Relaxed structures: PtGe on BP(110)

The contact is strained to fit the semiconductor's face, in one or more orientations, and the learned potential PET-MAD chose the terminations. DFT then relaxed each cell, with the semiconductor's middle held.

A periodic cell with two interfaces (B41Ge18P42Pt20), relaxed in r2SCAN:
121
Lattice="3.2046 4.532 0 -6.4092 4.532 0 -0.1388 -1.4424 37.3411" pbc="T T T"
B -1.602 2.266 0.801
B 1.602 2.266 0.801
P -3.205 3.399 0.801
P 0 3.399 0.801
B -1.602 6.798 0.801
P -3.205 7.931 0.801
B 0 0 2.403
P -1.602 1.133 2.403
B -3.205 4.532 2.403
B 0 4.532 2.403
P -4.807 5.665 2.403
P -1.602 5.665 2.403
B -1.602 2.266 4.006
B 1.602 2.266 4.006
P -3.205 3.399 4.006
P 0 3.399 4.006
B -1.602 6.798 4.006
P -3.205 7.931 4.006
B -0.005 -0.001 5.609
P -1.608 1.128 5.61
B -3.218 4.524 5.602
B -0.009 4.523 5.619
P -4.813 5.668 5.618
P -1.614 5.656 5.604
B -1.629 2.248 7.216
B 1.599 2.282 7.236
P -3.23 3.38 7.191
P -0.025 3.384 7.234
B -1.625 6.788 7.199
P -3.21 7.938 7.208
B -0.008 0.041 8.791
P -1.641 1.106 8.82
B -3.244 4.492 8.781
B -0.045 4.524 8.838
P -1.647 5.648 8.809
P -4.797 5.666 8.819
B -1.696 2.226 10.39
P -3.236 3.36 10.419
B -1.675 6.804 10.382
P -3.057 8.12 10.438
P -0.179 3.417 10.451
Pt 1.645 2.151 10.908
Pt -2.564 5.193 11.808
Ge -1.642 1.243 12.293
Pt -5.831 4.773 12.411
Pt -0.074 4.009 12.645
Ge -2.442 7.039 13.246
Ge 1.022 2.115 14.025
Ge -2.284 4.183 14.135
Pt -1.524 1.737 14.812
Pt -4.67 3.96 14.931
Pt -0.115 4.102 15.427
Pt -3.364 6.396 15.479
Ge 2.564 4.294 16.129
Ge -0.554 6.516 16.058
Ge -0.996 2.616 17.253
Ge -4.257 4.872 17.299
Pt -1.724 5.216 17.784
Pt 1.478 2.881 17.872
Pt -3.202 2.851 18.477
Pt -0.042 0.525 18.657
Ge 0.481 4.935 19.065
Ge -2.619 7.05 19.242
Ge 1.195 2.005 20.271
Ge -2.442 3.829 20.621
Ge -0.951 0.605 21.177
Pt -5.087 3.874 21.242
Pt 0.059 3.973 21.309
Pt -3.243 5.958 21.688
Ge -0.934 6.114 22.449
Pt -1.795 2.433 22.57
Pt 2.483 3.958 23.388
Ge -4.481 4.581 23.65
Ge 0.13 3.311 23.854
Pt -1.973 4.785 24.46
Pt -3.51 2.512 24.752
Ge -1.634 0.978 25.147
Ge -2.852 6.981 25.117
Pt 0.7 1.514 25.361
P -1.714 4.113 26.774
B -0.068 2.973 26.916
B -3.39 3.185 26.878
P 1.468 4.148 27.033
P -4.965 4.38 26.999
B -3.285 7.708 27.03
P -3.363 1.973 28.45
B -1.717 5.338 28.428
P -3.306 6.49 28.533
B -1.753 0.84 28.554
P -0.139 1.952 28.575
B -4.931 5.408 28.624
B -3.346 3.09 30.097
B -0.146 3.098 30.148
P -1.737 4.222 30.078
P 1.463 4.226 30.141
B -3.323 7.63 30.139
P -4.932 4.235 30.161
B -1.739 0.822 31.74
P -3.339 1.958 31.714
P -0.139 1.959 31.741
B -1.743 5.357 31.71
P -3.339 6.494 31.735
B -4.941 5.361 31.752
B -3.343 3.09 33.335
B -0.139 3.09 33.335
P -4.946 4.223 33.335
P -1.741 4.223 33.335
P 1.464 4.223 33.335
B -3.343 7.622 33.335
B -1.741 0.824 34.938
P -3.343 1.957 34.938
P -0.139 1.957 34.938
B -4.946 5.356 34.938
B -1.741 5.356 34.938
P -3.343 6.489 34.938
B -3.343 3.09 36.54
B -0.139 3.09 36.54
P -4.946 4.223 36.54
P -1.741 4.223 36.54
P 1.464 4.223 36.54
B -3.343 7.622 36.54
